Relaxed point defects in Cu3PSe2S2 (P-421m)

Each is one defect in a periodic cell, named by the atoms that it adds and removes. Nearby atoms may have rearranged, and its site needn't be the most stable one. Unless it was free, the lattice is the bulk crystal's, which may come from another functional.

Cu in place of one P atom (Cu25P7S16Se16, charge -2, atomic moments summing to 1.7 μB), loosely relaxed in r2SCAN:
64
Lattice="-10.6958 0 0 0 -10.6958 0 -5.3479 -5.3479 10.4939" pbc="T T T"
Cu -5.359 -10.693 0.004
Cu -10.625 -5.344 0
Cu -2.7 -2.675 0.017
Se -6.651 -9.309 1.417
Se -1.31 -9.32 1.38
Se -9.384 -6.704 1.378
Se -4.055 -6.723 1.398
Se -6.651 -3.976 1.418
Se -1.294 -3.975 1.404
Se -9.408 -1.375 1.409
Se -4.054 -1.361 1.442
P -5.342 -8.016 2.741
P -10.696 -2.681 2.74
Cu -2.639 -10.643 2.782
Cu -8.065 -5.365 2.772
P -5.348 -2.681 2.751
Cu -7.996 -10.714 2.904
Cu -10.676 -8.022 2.902
Cu -2.686 -5.327 2.888
S -6.553 -12.146 3.945
S -4.118 -3.899 3.95
S -11.901 -12.157 3.953
S -9.339 -9.382 4.043
S -4.109 -9.223 3.969
S -6.562 -6.81 3.954
S -12.049 -6.676 4.023
S -9.475 -3.896 3.971
Cu -2.688 -13.355 5.234
Cu -5.327 -10.684 5.221
Cu -10.764 -5.329 5.233
Cu -5.363 -5.325 5.231
Cu -8.019 -2.664 5.226
Cu -10.66 -10.706 5.254
Cu -8.018 -8.058 5.253
Cu -2.695 -7.943 5.263
S -9.226 -11.946 6.548
S -3.92 -11.934 6.527
S -12.177 -9.484 6.461
S -6.779 -9.505 6.542
S -9.245 -6.547 6.452
S -12.182 -4.101 6.543
S -6.8 -4.106 6.527
S -3.94 -6.535 6.551
Cu -10.698 -8.034 7.606
Cu -10.701 -13.381 7.653
Cu -5.356 -13.388 7.74
P -13.358 -10.703 7.701
P -7.992 -10.732 7.739
Cu -5.363 -8.039 7.654
P -8.023 -5.374 7.7
P -13.392 -5.331 7.739
Se -9.323 -14.776 9.02
Se -12.049 -11.989 9.048
Se -14.643 -9.397 9.021
Se -9.306 -9.394 9.027
Se -12.055 -6.65 9.046
Se -14.65 -14.761 9.133
Se -6.728 -11.993 9.143
Se -6.74 -6.679 9.059
Cu -8.035 -13.44 10.488
Cu -13.36 -13.301 10.492
Cu -10.688 -10.677 10.471
Cu -13.364 -8.005 10.477
Cu -5.419 -5.355 10.49

Cu in place of one P atom (Cu25P7S16Se16, charge -3, atomic moments summing to 0.8 μB), loosely relaxed in r2SCAN:
64
Lattice="-10.6958 0 0 0 -10.6958 0 -5.3479 -5.3479 10.4939" pbc="T T T"
Cu -5.366 -10.698 0.01
Cu -2.701 -2.683 0.023
Se -1.3 -9.321 1.347
Se -9.386 -6.718 1.345
Se -6.652 -9.304 1.412
Se -4.05 -6.714 1.413
Se -6.655 -3.977 1.426
Se -1.301 -3.987 1.418
Se -9.422 -1.366 1.399
Se -4.051 -1.358 1.452
P -5.345 -8.018 2.741
P -10.691 -2.682 2.739
Cu -2.628 -10.627 2.775
Cu -8.079 -5.381 2.765
P -5.347 -2.682 2.762
Cu -8.008 -10.703 2.903
Cu -10.675 -8.031 2.85
Cu -2.656 -5.365 2.931
S -11.897 -12.151 3.943
S -6.57 -12.129 3.935
S -6.569 -6.813 3.95
S -4.103 -3.911 3.95
S -4.111 -9.218 3.963
S -9.489 -3.906 3.973
S -9.35 -9.369 4.059
S -12.017 -6.707 4.077
Cu -2.682 -13.352 5.22
Cu -5.332 -10.679 5.211
Cu -5.367 -5.325 5.216
Cu -8.025 -2.663 5.209
Cu -10.658 -10.703 5.257
Cu -8.031 -8.049 5.265
Cu -2.707 -7.943 5.297
Cu -10.79 -5.312 5.293
S -9.225 -11.951 6.549
S -3.923 -11.933 6.519
S -12.182 -9.492 6.456
S -6.776 -9.5 6.542
S -9.245 -6.532 6.454
S -6.802 -4.101 6.519
S -3.976 -6.542 6.564
S -12.186 -4.055 6.575
Cu -10.704 -8.029 7.604
Cu -10.662 -13.392 7.668
Cu -5.35 -13.393 7.715
P -13.355 -10.708 7.704
P -7.982 -10.741 7.727
Cu -5.354 -8.065 7.665
P -8.02 -5.372 7.705
P -13.403 -5.328 7.73
Se -9.311 -14.78 9.044
Se -12.028 -11.985 9.038
Se -14.636 -9.402 9.033
Se -9.301 -9.398 9.014
Se -12.057 -6.65 9.041
Se -14.646 -14.755 9.129
Se -6.719 -12.002 9.135
Se -6.745 -6.694 9.05
Cu -5.428 -5.348 10.449
Cu -8.035 -13.417 10.493
Cu -13.347 -13.295 10.464
Cu -15.986 -10.689 10.485
Cu -10.678 -10.674 10.477
Cu -13.367 -7.997 10.483

Cu in place of one P atom (Cu25P7S16Se16, charge -1, atomic moments summing to 0.9 μB), loosely relaxed in r2SCAN:
64
Lattice="-10.6958 0 0 0 -10.6958 0 -5.3479 -5.3479 10.4939" pbc="T T T"
Cu -8.011 -7.952 0.003
Cu -10.615 -5.354 0.009
Cu -2.704 -2.68 0.019
Se -6.648 -9.315 1.424
Se -1.291 -9.306 1.376
Se -9.405 -6.735 1.384
Se -4.049 -6.726 1.395
Se -6.652 -3.977 1.409
Se -1.293 -3.975 1.407
Se -9.407 -1.371 1.41
Se -4.058 -1.357 1.426
P -5.341 -8.015 2.736
P -10.696 -2.677 2.737
Cu -2.652 -10.633 2.766
Cu -8.07 -5.365 2.761
P -5.342 -2.684 2.759
Cu -8.001 -10.71 2.901
Cu -10.678 -8.041 2.912
Cu -2.68 -5.334 2.885
S -11.903 -12.143 3.942
S -6.55 -12.149 3.943
S -6.572 -6.812 3.947
S -4.105 -9.221 3.971
S -12.045 -6.682 4.028
S -9.476 -3.904 3.97
S -4.114 -3.902 3.954
S -9.337 -9.386 4.052
Cu -2.681 -13.353 5.229
Cu -5.327 -10.68 5.217
Cu -10.772 -5.323 5.237
Cu -5.372 -5.326 5.225
Cu -8.021 -2.668 5.219
Cu -10.66 -10.714 5.257
Cu -8.018 -8.052 5.257
Cu -2.698 -7.941 5.265
S -9.221 -11.948 6.549
S -3.919 -11.935 6.521
S -12.178 -9.486 6.468
S -6.78 -9.504 6.541
S -9.25 -6.543 6.462
S -6.8 -4.106 6.525
S -3.945 -6.536 6.552
S -12.179 -4.096 6.55
Cu -10.701 -8.035 7.611
Cu -10.7 -13.372 7.661
Cu -5.359 -13.384 7.724
P -13.362 -10.71 7.7
P -7.995 -10.728 7.738
Cu -5.369 -8.039 7.662
P -8.017 -5.37 7.699
P -13.391 -5.333 7.738
Se -9.318 -14.767 9.026
Se -14.65 -9.399 9.033
Se -9.307 -9.393 9.029
Se -14.65 -14.752 9.127
Se -12.047 -11.991 9.063
Se -6.724 -11.987 9.137
Se -12.052 -6.652 9.051
Se -6.738 -6.682 9.072
Cu -10.71 -16.033 10.487
Cu -8.017 -13.447 10.48
Cu -10.682 -10.675 10.473
Cu -13.363 -8.001 10.474
Cu -5.423 -5.344 10.481

P in place of one S atom (Cu24P9S15Se16, charge -1), relaxed in r2SCAN:
64
Lattice="-10.6958 0 0 0 -10.6958 0 -5.3479 -5.3479 10.4939" pbc="T T T"
Cu -8.032 -7.998 0.005
Cu -8.052 -2.67 0.003
Se -6.632 -9.304 1.413
Se -1.3 -9.302 1.409
Se -9.413 -6.708 1.436
Se -4.053 -6.7 1.42
Se -6.661 -3.959 1.43
Se -1.299 -3.944 1.424
Se -9.408 -1.35 1.424
Se -4.059 -1.367 1.418
Cu -7.987 -10.696 2.85
P -10.699 -8.03 2.762
P -5.331 -8.018 2.755
P -10.682 -2.663 2.758
P -5.342 -2.673 2.753
Cu -2.653 -10.69 2.854
Cu -8.009 -5.343 2.879
Cu -2.658 -5.333 2.851
S -11.913 -12.154 3.972
S -6.562 -12.167 3.972
S -9.475 -9.262 3.958
S -4.121 -9.254 3.977
S -11.928 -6.816 3.954
S -6.554 -6.836 3.977
S -9.502 -3.898 3.996
S -4.133 -3.897 3.98
Cu -2.694 -13.366 5.25
Cu -5.339 -10.711 5.245
Cu -10.705 -10.685 5.253
Cu -8.038 -8.018 5.257
Cu -2.684 -8.031 5.257
Cu -10.695 -5.357 5.262
Cu -5.368 -5.343 5.253
Cu -8.037 -2.685 5.255
P -9.303 -6.627 6.439
S -9.246 -11.909 6.522
S -3.894 -11.912 6.53
S -6.806 -9.498 6.508
S -3.894 -6.557 6.518
S -12.166 -4.12 6.522
S -6.805 -4.12 6.525
S -12.137 -9.456 6.551
P -8.08 -5.43 7.644
Cu -10.669 -13.41 7.68
Cu -5.361 -13.404 7.659
P -13.354 -10.701 7.724
P -8.009 -10.707 7.727
Cu -10.628 -7.977 7.679
Cu -5.371 -8.025 7.655
P -13.358 -5.355 7.73
Se -14.663 -9.406 9.035
Se -9.264 -14.757 9.052
Se -14.645 -14.748 9.054
Se -12.062 -12.004 9.06
Se -6.712 -12.001 9.064
Se -9.296 -9.427 9.072
Se -12.085 -6.653 9.087
Se -6.71 -6.625 9.059
Cu -10.68 -16.022 10.457
Cu -5.356 -16.024 10.474
Cu -8.031 -13.342 10.489
Cu -10.718 -10.686 10.493
Cu -5.362 -10.678 10.488
Cu -8.013 -7.994 10.469

P in place of one Se atom (Cu24P9S16Se15, charge -1), relaxed in r2SCAN:
64
Lattice="-10.6958 0 0 0 -10.6958 0 -5.3479 -5.3479 10.4939" pbc="T T T"
Cu -5.378 -5.334 0
Cu -8.04 -2.676 0.013
Cu -8.113 -7.957 0.094
Cu -10.652 -5.421 0.111
Se -6.633 -9.303 1.412
Se -1.294 -9.298 1.427
P -9.415 -6.73 1.393
Se -4.062 -6.715 1.422
Se -1.302 -3.94 1.416
Se -9.415 -1.359 1.431
Se -4.064 -1.365 1.425
Se -6.675 -3.981 1.457
P -10.602 -7.925 2.645
Cu -8.128 -5.486 2.742
P -5.352 -2.679 2.749
P -5.344 -8.024 2.756
P -10.697 -2.673 2.758
Cu -8.014 -10.669 2.86
Cu -2.648 -10.682 2.853
Cu -2.645 -5.348 2.852
S -11.889 -6.8 3.945
S -9.457 -3.882 3.948
S -11.917 -12.159 3.975
S -6.56 -12.15 3.961
S -9.475 -9.223 3.958
S -4.122 -9.242 3.979
S -6.552 -6.803 3.959
S -4.126 -3.892 3.969
Cu -8.038 -13.351 5.243
Cu -10.695 -10.667 5.209
Cu -5.349 -10.688 5.244
Cu -13.353 -8.005 5.22
Cu -8.037 -8.011 5.233
Cu -10.683 -5.331 5.212
Cu -5.334 -5.345 5.244
Cu -2.693 -13.369 5.255
S -9.262 -11.902 6.51
S -3.9 -11.905 6.524
S -12.166 -9.481 6.506
S -6.823 -9.476 6.512
S -9.247 -6.553 6.508
S -3.898 -6.58 6.513
S -12.164 -4.144 6.507
S -6.81 -4.122 6.502
Cu -10.712 -13.376 7.65
Cu -5.353 -13.399 7.668
P -13.361 -10.702 7.739
P -8.012 -10.719 7.728
Cu -5.343 -8.054 7.662
Cu -10.696 -8.046 7.655
P -13.371 -5.363 7.727
P -8.014 -5.355 7.715
Se -9.302 -14.742 9.033
Se -14.629 -14.746 9.065
Se -12.087 -12.015 9.08
Se -6.693 -11.98 9.086
Se -14.67 -9.43 9.07
Se -9.307 -9.416 9.054
Se -12.071 -6.664 9.071
Se -6.714 -6.647 9.055
Cu -10.693 -16.028 10.472
Cu -5.357 -16.019 10.483
Cu -8.015 -13.354 10.481
Cu -8.033 -7.997 10.48

P in place of one Cu atom (Cu23P9S16Se16, charge +2), loosely relaxed in r2SCAN:
64
Lattice="-10.6958 0 0 0 -10.6958 0 -5.3479 -5.3479 10.4939" pbc="T T T"
Cu -10.707 -10.711 0.04
Cu -8.044 -8.025 0.041
Cu -0.022 -5.338 0.032
Cu -2.692 -8.009 0.051
Se -6.642 -9.326 1.419
Se -1.293 -9.309 1.435
Se -9.412 -6.713 1.442
Se -4.067 -6.691 1.432
Se -6.648 -3.959 1.444
Se -1.323 -3.948 1.415
Se -9.386 -1.372 1.435
Se -4.064 -1.366 1.452
P -5.349 -8.019 2.749
P -10.69 -2.681 2.749
P -10.694 -8.022 2.773
P -5.345 -2.675 2.763
Cu -8.013 -10.678 2.861
Cu -2.661 -10.69 2.86
Cu -8.006 -5.344 2.868
Cu -2.661 -5.332 2.864
S -11.898 -12.138 3.955
S -6.55 -12.149 3.957
S -9.48 -9.254 4
S -4.123 -9.235 3.964
S -11.911 -6.813 3.977
S -6.571 -6.807 3.973
S -9.471 -3.896 3.974
S -4.115 -3.883 3.974
Cu -2.671 -13.343 5.212
Cu -5.324 -10.697 5.219
Cu -10.673 -5.362 5.247
Cu -5.349 -5.327 5.207
Cu -8.002 -2.682 5.217
Cu -10.72 -10.69 5.268
Cu -13.369 -8.045 5.257
Cu -8.042 -8.016 5.254
S -3.987 -12.003 6.542
S -9.244 -11.928 6.489
S -6.798 -9.477 6.489
S -3.91 -6.565 6.484
S -12.157 -4.121 6.479
S -6.71 -4.033 6.55
S -12.292 -9.605 6.564
S -9.11 -6.434 6.551
P -10.674 -8.012 7.406
P -7.991 -10.731 7.635
P -13.38 -5.341 7.633
Cu -10.705 -13.388 7.654
Cu -5.345 -8.034 7.657
Cu -5.336 -13.379 7.758
P -13.487 -10.832 7.795
P -7.888 -5.229 7.796
Se -9.415 -9.312 8.985
Se -11.978 -6.748 9.035
Se -14.586 -14.845 9.11
Se -9.292 -14.713 9.071
Se -12.087 -12.045 9.087
Se -6.796 -11.937 9.127
Se -14.695 -9.426 9.071
Se -6.692 -6.647 9.082
Cu -10.737 -10.664 10.48
Cu -13.355 -8.036 10.484
Cu -8.08 -7.987 10.481
Cu -10.68 -5.374 10.477

P in place of one Cu atom (Cu23P9S16Se16, charge +1, atomic moments summing to 0.7 μB), loosely relaxed in r2SCAN:
64
Lattice="-10.6958 0 0 0 -10.6958 0 -5.3479 -5.3479 10.4939" pbc="T T T"
Cu -10.709 -10.697 0.044
Cu -5.362 -10.669 0
Cu -10.716 -5.331 0.049
Cu -8.047 -2.66 0.004
Cu -8.049 -8.002 0.052
Cu -2.699 -7.991 0.066
Se -6.642 -9.293 1.438
Se -1.298 -9.298 1.44
Se -4.09 -6.652 1.413
Se -6.664 -3.951 1.43
Se -1.347 -3.94 1.409
Se -4.075 -1.34 1.447
Se -9.423 -6.707 1.457
Se -9.414 -1.376 1.452
P -5.34 -2.681 2.747
P -10.7 -8.018 2.78
P -5.347 -7.993 2.752
P -10.719 -2.674 2.756
Cu -8.013 -10.679 2.851
Cu -2.654 -10.684 2.874
Cu -8.008 -5.34 2.87
Cu -2.658 -5.342 2.863
S -6.552 -12.157 3.941
S -11.925 -12.158 3.979
S -9.47 -9.26 3.97
S -4.112 -9.206 3.967
S -11.912 -6.81 3.999
S -6.564 -6.793 3.975
S -9.507 -3.912 3.971
S -4.126 -3.892 3.977
Cu -5.308 -10.704 5.178
Cu -8.025 -8.049 5.241
Cu -5.329 -5.344 5.241
Cu -8.007 -2.712 5.175
Cu -10.666 -10.716 5.251
Cu -13.363 -8.036 5.299
Cu -10.689 -5.361 5.294
Cu -2.68 -2.693 5.254
S -9.214 -11.96 6.484
S -3.99 -11.996 6.527
S -12.274 -9.654 6.521
S -6.772 -9.497 6.478
S -3.896 -6.556 6.538
S -9.068 -6.443 6.516
S -12.168 -4.135 6.544
S -6.73 -4.042 6.528
P -10.453 -8.212 7.244
P -7.952 -10.766 7.633
Cu -10.694 -13.399 7.662
Cu -5.364 -13.373 7.703
Cu -5.333 -8.046 7.661
P -13.48 -10.826 7.773
P -13.391 -5.337 7.765
P -7.889 -5.239 7.791
Se -9.372 -9.332 8.91
Se -14.668 -14.748 9.109
Se -9.279 -14.723 9.082
Se -12.089 -12.046 9.076
Se -6.765 -11.961 9.126
Se -14.68 -9.436 9.078
Se -6.687 -6.652 9.084
Se -12.118 -6.602 9.12
Cu -10.764 -10.63 10.432
Cu -8.099 -7.965 10.473
